Relaxed surfaces of GaLaTe2 (R-3m)

Miller indices refer to the conventional cell with roughly a = 4.5 Å, c = 22.8 Å. A slab's termination, or an adsorbate's site, needn't be the most stable one. Unless it was free, the lattice is the bulk crystal's, which may come from another functional.

A (0001) slab (4 Ga, 4 La and 8 Te atoms), relaxed in r2SCAN:
16
Lattice="4.5901 0 0 0 7.9502 0 0 0 30.8801" pbc="T T F"
Ga 0 0.147 8.192
Te 2.295 6.722 9.713
Te 0 2.574 9.832
La 0 5.287 11.557
La 2.295 1.327 11.689
Te 2.295 4.05 13.453
Te 0 7.862 13.519
Ga 2.295 6.585 15.341
Ga 0 2.69 15.539
Te 2.295 1.413 17.361
Te 0 5.225 17.427
La 0 7.948 19.191
La 2.295 3.989 19.323
Te 2.295 6.701 21.048
Te 0 2.553 21.167
Ga 2.295 1.178 22.688

A (0001) slab (2 Ga, 2 La and 4 Te atoms), relaxed in r2SCAN with the first 4 atoms held:
8
Lattice="4.5901 0 0 -2.295 3.9751 0 0 0 28.935" pbc="T T F"
Te 2.295 1.325 11.55
Ga 0 0 13.495
Te 0 2.65 15.44
La 2.295 1.325 17.305
Te 0 0 7.873
La 0 2.65 9.538
Te 0 0 19.343
Ga 0 2.65 20.846
